Relaxed structures from a DFT study of these cases:
- the reaction Ru(EtCp)2 → Ru(EtCp)* + EtCp* (Ru(EtCp)2 = bis(ethylcyclopentadienyl)ruthenium) on amorphous Ta2O5 with 4.7 OH per nm²
- the reaction O-H* + Ru(EtCp)2 → O-Ru(EtCp)* + EtCpH (Ru(EtCp)2 = bis(ethylcyclopentadienyl)ruthenium) on amorphous Ta2O5 with 4.7 OH per nm²
- bis(ethylcyclopentadienyl)ruthenium adsorbed on amorphous Ta2O5 with 4.7 OH per nm²

They can include metastable forms and reference structures, such as a clean host or a free molecule. Learned potentials proposed many of the starting structures, and made any amorphous part.

A slab (C14H30O66RuTa24), relaxed in r2SCAN+rVV10 with the first 49 atoms held:
135
Lattice="11.1278 0 0 -0.443 11.4116 0 0 0 35" pbc="T T F"
H 3.724 9.519 6
H 2.882 7.387 6.176
O 2.842 9.295 6.318
O 2.924 6.495 6.567
H 0.595 9.244 6.573
H 1.854 0.684 7.546
O 0.745 9.534 7.479
H 6.773 5.905 7.679
O 9.882 7.999 7.74
O 7.698 6.181 7.752
O 4.599 10.292 7.785
O 2.536 0.328 8.125
O 4.84 5.154 8.054
Ta 2.679 9.712 8.248
Ta 3.183 6.081 8.387
O 7.596 0.341 8.471
O 9.711 10.951 8.577
H 5.228 4.592 8.747
O 1.61 5.16 8.701
O 10.525 2.332 8.774
O 10.202 5.142 8.752
Ta 9.133 6.652 8.841
O 3.209 7.957 8.753
Ta 5.841 0.005 9.033
O 1.934 2.64 8.963
Ta 10.502 9.309 9.037
O 4.866 1.625 9.154
Ta 9.224 1.087 9.33
Ta 0.372 3.85 9.551
O 7.918 2.576 9.663
O 1.227 9.526 9.707
Ta 3.028 1.444 9.814
O 8.508 8.423 9.819
O 3.427 10.754 9.916
O -0.254 7.551 10.128
O 3.652 5.792 10.381
O 8.093 5.994 10.474
O 5.946 4.169 10.618
O 5.814 10.594 10.649
Ta 7.89 4.029 10.814
O 9.86 3.814 10.904
O 9.649 0.663 11.041
O 5.704 8.032 10.97
O 10.435 9.963 11.014
O 1.763 1.004 11.234
O 3.557 2.826 11.165
O 1.224 3.877 11.188
Ta 7.494 7.897 11.373
O 2.809 8.551 11.393
Ta 4.326 4.608 11.55
Ta 0.81 8.419 11.549
Ta 4.374 9.525 11.605
Ta -0.204 11.405 12.211
O 1.22 6.746 12.391
O 7.714 9.403 12.466
O 3.758 11.221 12.497
O -0.054 2.035 12.562
O 8.003 3.504 12.586
Ta 1.941 2.724 12.718
O 10.221 8.096 12.732
O 0.997 9.986 12.718
O 2.912 4.608 12.939
O 5.379 5.485 12.901
Ta 10.027 3.591 12.982
O 9.958 5.43 12.979
O 7.699 6.826 13.001
O 4.85 9.051 13.348
O 3.548 2.302 13.698
O 9.705 11.109 13.692
O 1.615 0.88 13.754
O 0.782 3.926 13.849
Ta 1.762 5.846 14.019
Ta 3.462 0.375 14.072
Ta 9.661 7.002 14.089
O 3.011 7.254 14.193
Ta 8.216 10.137 14.165
O 6.701 11.274 14.232
Ta 6.489 5.957 14.332
O 9.371 3.184 14.763
O 0.156 6.619 14.933
O 8.684 8.477 14.974
O 2.874 10.082 14.992
O 8.339 5.679 15.15
Ta 4.007 8.558 15.12
O 5.654 7.273 15.222
O 6.277 4.327 15.34
O 4.82 0.804 15.436
O 2.488 5.301 15.741
H 0.206 0.663 15.881
Ta 8.014 3.786 15.915
Ta 6.525 0.327 16.03
O 7.338 2.026 16.228
H 0.369 3.054 16.156
O 5.342 9.757 16.221
O 8.02 10.746 16.155
H 4.141 3.118 16.45
H 2.319 4.569 16.357
H 3.065 6.887 16.722
H 0.01 10.534 16.696
C 0.606 0.2 16.783
H 1.684 0.38 16.808
O 3.409 7.801 16.77
H 8.298 10.189 16.886
H 5.533 9.391 17.093
C 0.324 3.227 17.221
H 0.483 5.466 17.355
C 3.99 3.101 17.519
O 8.442 4.242 17.678
C 0.383 4.515 17.859
O 6.459 0.078 17.967
H 9.995 0.58 17.984
C 11.077 0.759 18.036
H 3.703 0.926 17.971
H 9.325 4.301 18.078
H 4.197 5.257 18.085
C 0.161 2.226 18.235
C 3.76 1.944 18.324
C 4.029 4.235 18.389
H 6.758 0.804 18.521
Ru 2.055 3.286 18.545
H 0.308 0.231 18.925
C 0.267 4.308 19.271
C 0.134 2.902 19.497
C 3.654 2.352 19.692
C 3.827 3.774 19.724
H 0.274 5.079 20.026
H 5.292 0.269 20.499
H 0.022 2.422 20.457
H 2.824 0.625 20.608
H 3.809 4.387 20.612
C 3.505 1.441 20.867
C 4.853 0.861 21.304
H 5.553 1.659 21.56
H 3.044 1.988 21.694
H 4.739 0.216 22.176

A slab (C14H30O66RuTa24), relaxed in r2SCAN+rVV10 with the first 49 atoms held:
135
Lattice="11.1278 0 0 -0.443 11.4116 0 0 0 35" pbc="T T F"
H 3.724 9.519 6
H 2.882 7.387 6.176
O 2.842 9.295 6.318
O 2.924 6.495 6.567
H 0.595 9.244 6.573
H 1.854 0.684 7.546
O 0.745 9.534 7.479
H 6.773 5.905 7.679
O 9.882 7.999 7.74
O 7.698 6.181 7.752
O 4.599 10.292 7.785
O 2.536 0.328 8.125
O 4.84 5.154 8.054
Ta 2.679 9.712 8.248
Ta 3.183 6.081 8.387
O 7.596 0.341 8.471
O 9.711 10.951 8.577
H 5.228 4.592 8.747
O 1.61 5.16 8.701
O 10.525 2.332 8.774
O 10.202 5.142 8.752
Ta 9.133 6.652 8.841
O 3.209 7.957 8.753
Ta 5.841 0.005 9.033
O 1.934 2.64 8.963
Ta 10.502 9.309 9.037
O 4.866 1.625 9.154
Ta 9.224 1.087 9.33
Ta 0.372 3.85 9.551
O 7.918 2.576 9.663
O 1.227 9.526 9.707
Ta 3.028 1.444 9.814
O 8.508 8.423 9.819
O 3.427 10.754 9.916
O -0.254 7.551 10.128
O 3.652 5.792 10.381
O 8.093 5.994 10.474
O 5.946 4.169 10.618
O 5.814 10.594 10.649
Ta 7.89 4.029 10.814
O 9.86 3.814 10.904
O 9.649 0.663 11.041
O 5.704 8.032 10.97
O 10.435 9.963 11.014
O 1.763 1.004 11.234
O 3.557 2.826 11.165
O 1.224 3.877 11.188
Ta 7.494 7.897 11.373
O 2.809 8.551 11.393
Ta 0.81 8.429 11.541
Ta 4.329 4.613 11.552
Ta 4.378 9.512 11.612
Ta -0.216 11.401 12.224
O 1.215 6.753 12.383
O 7.698 9.404 12.467
O 3.763 11.198 12.521
O -0.037 2.027 12.561
O 8.013 3.509 12.586
Ta 1.956 2.711 12.714
O 10.197 8.096 12.697
O 0.982 9.977 12.735
O 2.921 4.591 12.947
O 5.372 5.51 12.896
Ta 10.048 3.594 12.968
O 9.967 5.431 12.993
O 7.695 6.815 12.994
O 4.821 8.993 13.345
O 3.568 2.275 13.684
O 9.673 11.119 13.686
O 1.622 0.865 13.777
O 0.797 3.919 13.842
Ta 1.745 5.842 13.997
Ta 3.472 0.364 14.092
Ta 9.65 7.026 14.071
O 3.064 7.157 14.191
Ta 8.172 10.158 14.17
O 6.644 11.262 14.237
Ta 6.489 5.959 14.331
O 9.409 3.173 14.744
O 0.157 6.689 14.9
O 8.641 8.478 14.947
O 2.884 10.051 15.012
Ta 3.999 8.524 15.139
O 8.342 5.686 15.161
O 6.296 4.304 15.285
O 5.673 7.262 15.268
O 4.803 0.783 15.488
O 2.343 5.288 15.801
Ta 8.038 3.773 15.87
H 0.649 0.6 15.996
Ta 6.525 0.345 16.079
H 0.43 9.338 16.113
O 7.378 2.036 16.23
O 5.359 9.7 16.185
O 7.916 10.716 16.163
H 1.959 4.544 16.272
H 6.035 9.133 16.576
H 2.988 6.81 16.696
O 3.335 7.726 16.737
C -0.12 9.953 16.813
C -0.215 11.38 16.764
H 8.469 10.497 16.931
H 0.531 7.135 17.255
H 1.709 2.572 17.534
H 3.478 2.554 17.488
O 8.645 4.225 17.6
H 3.788 0.208 17.663
H 9.231 7.669 17.668
C 10.57 0.403 17.877
H 8.966 5.09 17.872
O 6.354 0.211 17.975
C 10.273 9.485 17.953
H 10.294 1.421 18.108
C 2.613 2.868 18.077
H 2.649 3.957 18.148
C 0.115 7.157 18.262
C 10.014 8.059 18.337
H -0.13 6.128 18.545
H 3.074 9.075 18.509
H 5.401 11 18.499
C 9.725 10.646 18.609
Ru 0.762 10.799 18.613
C 2.861 11.307 18.575
H 0.891 7.518 18.938
C 2.722 9.955 19.027
H 9.595 8.042 19.348
C 2.646 0.763 19.506
C 2.62 2.258 19.474
H 9.109 10.634 19.497
H 1.75 2.607 20.038
H 3.502 2.626 20.014
C 1.966 9.982 20.238
C 1.645 11.344 20.53
H 1.683 9.124 20.83
H 1.523 0.285 21.38

A slab (C14H30O66RuTa24), relaxed in r2SCAN+rVV10 with the first 49 atoms held:
135
Lattice="11.1278 0 0 -0.443 11.4116 0 0 0 35" pbc="T T F"
H 3.724 9.519 6
H 2.882 7.387 6.176
O 2.842 9.295 6.318
O 2.924 6.495 6.567
H 0.595 9.244 6.573
H 1.854 0.684 7.546
O 0.745 9.534 7.479
H 6.773 5.905 7.679
O 9.882 7.999 7.74
O 7.698 6.181 7.752
O 4.599 10.292 7.785
O 2.536 0.328 8.125
O 4.84 5.154 8.054
Ta 2.679 9.712 8.248
Ta 3.183 6.081 8.387
O 7.596 0.341 8.471
O 9.711 10.951 8.577
H 5.228 4.592 8.747
O 1.61 5.16 8.701
O 10.525 2.332 8.774
O 10.202 5.142 8.752
Ta 9.133 6.652 8.841
O 3.209 7.957 8.753
Ta 5.841 0.005 9.033
O 1.934 2.64 8.963
Ta 10.502 9.309 9.037
O 4.866 1.625 9.154
Ta 9.224 1.087 9.33
Ta 0.372 3.85 9.551
O 7.918 2.576 9.663
O 1.227 9.526 9.707
Ta 3.028 1.444 9.814
O 8.508 8.423 9.819
O 3.427 10.754 9.916
O -0.254 7.551 10.128
O 3.652 5.792 10.381
O 8.093 5.994 10.474
O 5.946 4.169 10.618
O 5.814 10.594 10.649
Ta 7.89 4.029 10.814
O 9.86 3.814 10.904
O 9.649 0.663 11.041
O 5.704 8.032 10.97
O 10.435 9.963 11.014
O 1.763 1.004 11.234
O 3.557 2.826 11.165
O 1.224 3.877 11.188
Ta 7.494 7.897 11.373
O 2.809 8.551 11.393
Ta 4.327 4.609 11.55
Ta 0.811 8.421 11.545
Ta 4.376 9.519 11.607
Ta -0.201 11.403 12.212
O 1.21 6.744 12.381
O 7.711 9.412 12.459
O 3.763 11.223 12.506
O -0.049 2.035 12.57
O 8.007 3.503 12.586
Ta 1.945 2.724 12.719
O 10.208 8.1 12.725
O 0.994 9.981 12.724
O 2.914 4.604 12.938
O 5.377 5.485 12.904
Ta 10.029 3.596 12.982
O 9.953 5.434 12.986
O 7.689 6.831 13.003
O 4.834 9.031 13.339
O 1.632 0.875 13.748
O 3.559 2.305 13.71
O 9.709 11.114 13.692
O 0.787 3.929 13.846
Ta 1.761 5.853 14.008
Ta 3.48 0.385 14.079
Ta 9.656 7.014 14.089
O 3.03 7.238 14.159
Ta 8.207 10.154 14.152
O 6.719 11.304 14.244
Ta 6.483 5.959 14.337
O 9.384 3.208 14.771
O 0.157 6.641 14.924
O 8.664 8.488 14.971
O 2.887 10.093 15.026
Ta 3.985 8.554 15.13
O 8.334 5.697 15.151
O 6.285 4.326 15.339
O 5.646 7.263 15.253
O 4.839 0.789 15.462
O 2.47 5.314 15.739
H 0.111 0.949 15.83
Ta 8.026 3.806 15.925
Ta 6.548 0.354 16.064
O 5.419 9.697 16.129
O 7.373 2.039 16.233
H 0.352 3.316 16.209
O 8.012 10.747 16.168
H 4.073 3.12 16.441
H 2.289 4.602 16.376
H 6.096 9.089 16.45
H -0.049 10.79 16.573
C 0.534 0.454 16.704
H 1.61 0.65 16.715
H 2.995 6.859 16.675
O 3.337 7.775 16.742
H 8.4 10.281 16.912
C 0.319 3.449 17.281
C 3.957 3.149 17.515
H 0.53 5.675 17.504
O 8.445 4.291 17.678
O 6.394 0.134 17.969
H 9.942 0.799 17.95
C 11.029 0.956 17.993
C 0.409 4.708 17.971
H 4.22 5.321 17.988
H 3.626 1.003 18.058
H 9.317 4.354 18.097
C 0.143 2.409 18.254
C 4.046 4.314 18.337
C 3.725 2.031 18.372
H 5.565 10.78 18.398
Ru 2.059 3.418 18.585
H 0.265 0.382 18.851
C 0.301 4.445 19.374
C 0.139 3.033 19.543
C 3.676 2.492 19.726
C 3.874 3.911 19.695
H 0.334 5.183 20.161
H 0.018 2.514 20.482
H 3.889 4.567 20.552
H 2.889 0.775 20.681
C 3.534 1.622 20.935
H 4.518 1.195 21.167
H 2.034 2.812 21.945
C 2.995 2.342 22.164
H 3.68 3.123 22.496
H 2.859 1.648 22.994

A slab (C14H30O66RuTa24), relaxed in r2SCAN+rVV10 with the first 49 atoms held:
135
Lattice="11.1278 0 0 -0.443 11.4116 0 0 0 35" pbc="T T F"
H 3.724 9.519 6
H 2.882 7.387 6.176
O 2.842 9.295 6.318
O 2.924 6.495 6.567
H 0.595 9.244 6.573
H 1.854 0.684 7.546
O 0.745 9.534 7.479
H 6.773 5.905 7.679
O 9.882 7.999 7.74
O 7.698 6.181 7.752
O 4.599 10.292 7.785
O 2.536 0.328 8.125
O 4.84 5.154 8.054
Ta 2.679 9.712 8.248
Ta 3.183 6.081 8.387
O 7.596 0.341 8.471
O 9.711 10.951 8.577
H 5.228 4.592 8.747
O 1.61 5.16 8.701
O 10.525 2.332 8.774
O 10.202 5.142 8.752
Ta 9.133 6.652 8.841
O 3.209 7.957 8.753
Ta 5.841 0.005 9.033
O 1.934 2.64 8.963
Ta 10.502 9.309 9.037
O 4.866 1.625 9.154
Ta 9.224 1.087 9.33
Ta 0.372 3.85 9.551
O 7.918 2.576 9.663
O 1.227 9.526 9.707
Ta 3.028 1.444 9.814
O 8.508 8.423 9.819
O 3.427 10.754 9.916
O -0.254 7.551 10.128
O 3.652 5.792 10.381
O 8.093 5.994 10.474
O 5.946 4.169 10.618
O 5.814 10.594 10.649
Ta 7.89 4.029 10.814
O 9.86 3.814 10.904
O 9.649 0.663 11.041
O 5.704 8.032 10.97
O 10.435 9.963 11.014
O 1.763 1.004 11.234
O 3.557 2.826 11.165
O 1.224 3.877 11.188
Ta 7.494 7.897 11.373
O 2.809 8.551 11.393
Ta 4.327 4.609 11.55
Ta 0.811 8.421 11.545
Ta 4.376 9.519 11.607
Ta -0.201 11.403 12.211
O 1.21 6.744 12.38
O 7.711 9.412 12.459
O 3.763 11.222 12.507
O -0.048 2.035 12.57
O 8.007 3.503 12.585
Ta 1.945 2.724 12.72
O 10.208 8.1 12.725
O 0.994 9.981 12.724
O 2.914 4.603 12.938
O 5.377 5.484 12.904
Ta 10.029 3.595 12.982
O 9.953 5.434 12.987
O 7.689 6.831 13.003
O 4.835 9.03 13.338
O 3.56 2.305 13.71
O 9.71 11.113 13.692
O 1.632 0.875 13.75
O 0.787 3.929 13.846
Ta 1.76 5.852 14.007
Ta 3.48 0.386 14.081
Ta 9.655 7.014 14.089
O 3.031 7.238 14.156
Ta 8.208 10.154 14.152
O 6.721 11.306 14.244
Ta 6.484 5.957 14.337
O 9.382 3.205 14.77
O 0.157 6.642 14.923
O 8.662 8.487 14.971
O 2.889 10.093 15.026
Ta 3.985 8.552 15.129
O 8.334 5.696 15.152
O 6.286 4.323 15.337
O 5.645 7.259 15.253
O 4.839 0.79 15.464
O 2.468 5.316 15.739
H 0.105 0.871 15.858
Ta 8.026 3.804 15.926
Ta 6.549 0.353 16.063
O 5.425 9.693 16.122
O 7.372 2.038 16.241
H 0.35 3.245 16.2
O 8.016 10.749 16.167
H 4.101 3.178 16.447
H 2.286 4.606 16.378
H 6.105 9.084 16.435
H 0.011 10.735 16.623
C 0.562 0.405 16.731
H 1.631 0.636 16.715
H 2.992 6.859 16.671
O 3.336 7.775 16.741
H 8.406 10.284 16.911
C 0.315 3.397 17.269
C 3.972 3.191 17.519
H 0.491 5.63 17.453
O 8.442 4.291 17.68
C 0.388 4.669 17.937
O 6.393 0.115 17.968
H 9.988 0.728 18.009
C 11.071 0.91 18.026
H 3.674 1.033 18.031
H 4.195 5.362 18.023
H 9.314 4.35 18.101
C 0.158 2.372 18.262
C 3.75 2.059 18.359
C 4.033 4.348 18.358
H 5.568 10.744 18.371
Ru 2.058 3.416 18.572
H 0.337 0.357 18.884
C 0.286 4.429 19.345
C 0.148 3.019 19.54
C 3.671 2.502 19.716
C 3.85 3.923 19.707
H 0.31 5.182 20.118
H 0.046 2.516 20.49
H 5.505 0.706 20.64
H 3.846 4.561 20.579
H 2.971 0.738 20.662
C 3.558 1.624 20.919
C 4.939 1.204 21.429
H 3.011 2.148 21.708
H 5.516 2.076 21.742
H 4.855 0.526 22.28

A slab (C14H30O66RuTa24), relaxed in r2SCAN+rVV10 with the first 49 atoms held:
135
Lattice="11.1278 0 0 -0.443 11.4116 0 0 0 35" pbc="T T F"
H 3.724 9.519 6
H 2.882 7.387 6.176
O 2.842 9.295 6.318
O 2.924 6.495 6.567
H 0.595 9.244 6.573
H 1.854 0.684 7.546
O 0.745 9.534 7.479
H 6.773 5.905 7.679
O 9.882 7.999 7.74
O 7.698 6.181 7.752
O 4.599 10.292 7.785
O 2.536 0.328 8.125
O 4.84 5.154 8.054
Ta 2.679 9.712 8.248
Ta 3.183 6.081 8.387
O 7.596 0.341 8.471
O 9.711 10.951 8.577
H 5.228 4.592 8.747
O 1.61 5.16 8.701
O 10.525 2.332 8.774
O 10.202 5.142 8.752
Ta 9.133 6.652 8.841
O 3.209 7.957 8.753
Ta 5.841 0.005 9.033
O 1.934 2.64 8.963
Ta 10.502 9.309 9.037
O 4.866 1.625 9.154
Ta 9.224 1.087 9.33
Ta 0.372 3.85 9.551
O 7.918 2.576 9.663
O 1.227 9.526 9.707
Ta 3.028 1.444 9.814
O 8.508 8.423 9.819
O 3.427 10.754 9.916
O -0.254 7.551 10.128
O 3.652 5.792 10.381
O 8.093 5.994 10.474
O 5.946 4.169 10.618
O 5.814 10.594 10.649
Ta 7.89 4.029 10.814
O 9.86 3.814 10.904
O 9.649 0.663 11.041
O 5.704 8.032 10.97
O 10.435 9.963 11.014
O 1.763 1.004 11.234
O 3.557 2.826 11.165
O 1.224 3.877 11.188
Ta 7.494 7.897 11.373
O 2.809 8.551 11.393
Ta 4.328 4.609 11.549
Ta 0.811 8.423 11.545
Ta 4.376 9.519 11.606
Ta -0.202 11.405 12.212
O 1.212 6.746 12.386
O 7.72 9.414 12.451
O 3.761 11.224 12.495
O -0.049 2.036 12.57
O 8.005 3.5 12.585
Ta 1.944 2.727 12.717
O 10.213 8.103 12.729
O 0.999 9.987 12.72
O 2.916 4.606 12.941
O 5.375 5.494 12.9
Ta 10.026 3.595 12.987
O 9.946 5.435 12.982
O 7.687 6.835 13.003
O 4.831 9.037 13.34
O 3.563 2.304 13.694
O 9.718 11.112 13.702
O 1.629 0.881 13.765
O 0.788 3.937 13.84
Ta 1.771 5.86 14.01
Ta 3.482 0.39 14.069
Ta 9.66 7.009 14.087
Ta 8.215 10.145 14.147
O 3.035 7.245 14.16
O 6.717 11.284 14.227
Ta 6.478 5.966 14.336
O 9.387 3.215 14.772
O 0.159 6.635 14.922
O 8.664 8.482 14.969
O 2.881 10.103 15.029
Ta 3.982 8.566 15.135
O 8.328 5.7 15.151
O 6.274 4.331 15.335
O 5.641 7.268 15.254
O 4.842 0.794 15.447
O 2.473 5.329 15.755
Ta 8.013 3.813 15.919
Ta 6.555 0.352 16.042
H 0.537 3.663 16.035
O 5.418 9.699 16.132
O 7.378 2.034 16.198
O 8.004 10.743 16.156
H 10.375 0.996 16.327
H 0.982 0.915 16.364
H 2.28 4.625 16.394
H 6.101 9.092 16.442
H 2.989 6.874 16.684
O 3.328 7.793 16.745
H 8.428 10.336 16.916
C 0.103 0.983 17.012
C 0.359 3.549 17.093
H 4.113 2.182 17.172
H 10.716 10.254 17.304
H 4.144 4.836 17.585
C 0.133 2.293 17.737
O 8.364 4.28 17.686
O 6.403 0.147 17.95
H 0.318 5.659 17.857
C -0.423 11.167 17.906
C 3.876 2.676 18.102
C 0.222 4.601 18.057
H 9.196 4.245 18.187
C 3.885 4.087 18.319
H 5.569 10.78 18.352
H 9.794 11.179 18.512
H 3.197 0.048 18.637
H 0.424 11.112 18.59
Ru 1.859 3.323 18.673
C 10.982 2.568 19.113
C 3.515 2.029 19.324
C -0.1 3.989 19.316
C 3.489 0.554 19.564
C 3.514 4.325 19.675
H 4.518 0.237 19.769
H 10.756 1.835 19.872
H 3.42 5.291 20.146
H 10.857 4.503 20.25
C 3.285 3.058 20.294
H 1.583 0.494 20.596
C 2.6 0.119 20.721
H 2.116 10.442 20.791
H 2.985 2.904 21.319
H 2.978 0.498 21.672

A slab (C14H30O66RuTa24), relaxed in r2SCAN+rVV10 with the first 49 atoms held:
135
Lattice="11.1278 0 0 -0.443 11.4116 0 0 0 35" pbc="T T F"
H 3.724 9.519 6
H 2.882 7.387 6.176
O 2.842 9.295 6.318
O 2.924 6.495 6.567
H 0.595 9.244 6.573
H 1.854 0.684 7.546
O 0.745 9.534 7.479
H 6.773 5.905 7.679
O 9.882 7.999 7.74
O 7.698 6.181 7.752
O 4.599 10.292 7.785
O 2.536 0.328 8.125
O 4.84 5.154 8.054
Ta 2.679 9.712 8.248
Ta 3.183 6.081 8.387
O 7.596 0.341 8.471
O 9.711 10.951 8.577
H 5.228 4.592 8.747
O 1.61 5.16 8.701
O 10.525 2.332 8.774
O 10.202 5.142 8.752
Ta 9.133 6.652 8.841
O 3.209 7.957 8.753
Ta 5.841 0.005 9.033
O 1.934 2.64 8.963
Ta 10.502 9.309 9.037
O 4.866 1.625 9.154
Ta 9.224 1.087 9.33
Ta 0.372 3.85 9.551
O 7.918 2.576 9.663
O 1.227 9.526 9.707
Ta 3.028 1.444 9.814
O 8.508 8.423 9.819
O 3.427 10.754 9.916
O -0.254 7.551 10.128
O 3.652 5.792 10.381
O 8.093 5.994 10.474
O 5.946 4.169 10.618
O 5.814 10.594 10.649
Ta 7.89 4.029 10.814
O 9.86 3.814 10.904
O 9.649 0.663 11.041
O 5.704 8.032 10.97
O 10.435 9.963 11.014
O 1.763 1.004 11.234
O 3.557 2.826 11.165
O 1.224 3.877 11.188
Ta 7.494 7.897 11.373
O 2.809 8.551 11.393
Ta 0.81 8.431 11.541
Ta 4.329 4.614 11.552
Ta 4.378 9.511 11.612
Ta -0.218 11.404 12.222
O 1.217 6.756 12.387
O 7.703 9.405 12.462
O 3.756 11.194 12.516
O -0.041 2.031 12.556
O 8.012 3.51 12.589
Ta 1.954 2.711 12.713
O 10.199 8.098 12.701
O 0.984 9.981 12.732
O 5.368 5.525 12.89
Ta 10.046 3.594 12.974
O 2.925 4.586 12.951
O 9.966 5.432 12.992
O 7.695 6.817 12.995
O 4.82 8.995 13.347
O 3.562 2.263 13.681
O 9.673 11.121 13.685
O 1.608 0.866 13.776
O 0.797 3.921 13.841
Ta 1.747 5.841 13.996
Ta 3.453 0.351 14.084
Ta 9.652 7.025 14.073
O 3.079 7.143 14.19
Ta 8.176 10.153 14.167
O 6.631 11.24 14.222
Ta 6.481 5.971 14.329
O 9.421 3.18 14.756
O 0.16 6.692 14.897
O 8.64 8.476 14.946
O 2.871 10.039 15.005
Ta 3.995 8.519 15.141
O 8.335 5.683 15.157
O 6.274 4.315 15.276
O 5.676 7.277 15.274
O 4.784 0.768 15.479
O 2.322 5.299 15.813
Ta 8.02 3.785 15.852
Ta 6.512 0.339 16.05
H 0.672 0.618 15.984
O 7.347 2.041 16.146
H 0.411 9.353 16.114
O 5.341 9.707 16.205
O 7.914 10.724 16.153
H 1.858 4.619 16.309
H 6.013 9.139 16.601
H 2.963 6.811 16.689
O 3.323 7.723 16.734
C -0.126 9.98 16.811
C -0.196 11.408 16.757
H 8.466 10.505 16.922
H 0.504 7.183 17.278
H 3.679 2.396 17.41
H 1.917 2.502 17.421
H 3.836 0.052 17.648
O 8.542 4.177 17.625
H 9.193 7.718 17.667
C 10.598 0.447 17.867
O 6.388 0.264 17.962
C 2.823 2.778 17.971
H 2.914 3.865 17.993
C 10.256 9.527 17.951
H 10.346 1.473 18.091
C 0.058 7.184 18.273
C 9.973 8.107 18.335
H 8.31 3.667 18.406
H -0.234 6.157 18.507
H 5.45 11.052 18.501
H 3.006 8.974 18.581
C 9.73 10.701 18.603
Ru 0.771 10.811 18.612
C 2.896 11.209 18.57
H 0.821 7.506 18.982
C 2.687 9.883 19.067
H 9.548 8.098 19.343
C 2.777 2.221 19.388
C 2.722 0.729 19.468
H 9.111 10.7 19.488
H 1.919 2.635 19.925
H 3.669 2.56 19.931
C 1.928 9.989 20.271
C 1.675 11.374 20.515
H 1.601 9.167 20.89
H 1.574 0.372 21.354

A slab (H12O66Ta24), relaxed in r2SCAN+rVV10 with the first 49 atoms held:
102
Lattice="11.1278 0 0 -0.443 11.4116 0 0 0 35" pbc="T T F"
H 3.724 9.519 6
H 2.882 7.387 6.176
O 2.842 9.295 6.318
O 2.924 6.495 6.567
H 0.595 9.244 6.573
H 1.854 0.684 7.546
O 0.745 9.534 7.479
H 6.773 5.905 7.679
O 9.882 7.999 7.74
O 7.698 6.181 7.752
O 4.599 10.292 7.785
O 2.536 0.328 8.125
O 4.84 5.154 8.054
Ta 2.679 9.712 8.248
Ta 3.183 6.081 8.387
O 7.596 0.341 8.471
O 9.711 10.951 8.577
H 5.228 4.592 8.747
O 1.61 5.16 8.701
O 10.525 2.332 8.774
O 10.202 5.142 8.752
Ta 9.133 6.652 8.841
O 3.209 7.957 8.753
Ta 5.841 0.005 9.033
O 1.934 2.64 8.963
Ta 10.502 9.309 9.037
O 4.866 1.625 9.154
Ta 9.224 1.087 9.33
Ta 0.372 3.85 9.551
O 7.918 2.576 9.663
O 1.227 9.526 9.707
Ta 3.028 1.444 9.814
O 8.508 8.423 9.819
O 3.427 10.754 9.916
O -0.254 7.551 10.128
O 3.652 5.792 10.381
O 8.093 5.994 10.474
O 5.946 4.169 10.618
O 5.814 10.594 10.649
Ta 7.89 4.029 10.814
O 9.86 3.814 10.904
O 9.649 0.663 11.041
O 5.704 8.032 10.97
O 10.435 9.963 11.014
O 1.763 1.004 11.234
O 3.557 2.826 11.165
O 1.224 3.877 11.188
Ta 7.494 7.897 11.373
O 2.809 8.551 11.393
Ta 0.81 8.422 11.548
Ta 4.325 4.612 11.552
Ta 4.375 9.52 11.61
Ta -0.206 11.402 12.216
O 1.226 6.756 12.405
O 7.702 9.4 12.476
O 3.766 11.208 12.508
O -0.045 2.029 12.558
O 8.006 3.505 12.584
Ta 1.95 2.718 12.715
O 10.211 8.093 12.721
O 0.995 9.983 12.72
O 2.915 4.605 12.945
O 5.371 5.521 12.882
Ta 10.037 3.586 12.975
O 9.958 5.425 12.99
O 7.702 6.821 12.999
O 4.841 9.022 13.353
O 3.561 2.291 13.679
O 9.699 11.104 13.691
O 1.62 0.873 13.768
O 0.787 3.92 13.846
Ta 1.741 5.833 14.026
Ta 3.467 0.371 14.079
Ta 9.652 7.008 14.083
Ta 8.205 10.145 14.173
O 6.69 11.288 14.247
Ta 6.487 5.955 14.321
O 3.021 7.196 14.252
O 9.379 3.156 14.744
O 0.144 6.638 14.927
O 8.674 8.482 14.972
O 2.885 10.066 14.982
Ta 4.012 8.541 15.133
O 8.33 5.674 15.164
O 5.659 7.258 15.239
O 6.276 4.287 15.256
O 4.809 0.808 15.458
O 2.394 5.243 15.79
Ta 8 3.752 15.866
Ta 6.509 0.32 16.049
H 2.088 4.438 16.214
O 5.347 9.753 16.222
O 8.018 10.759 16.16
O 7.337 2.027 16.283
H 3.093 6.922 16.845
O 3.427 7.834 16.806
H 8.316 10.219 16.896
H 5.486 9.418 17.117
O 8.555 4.226 17.609
H 8.915 5.081 17.861
O 6.44 0.067 17.977
H 6.866 0.695 18.565
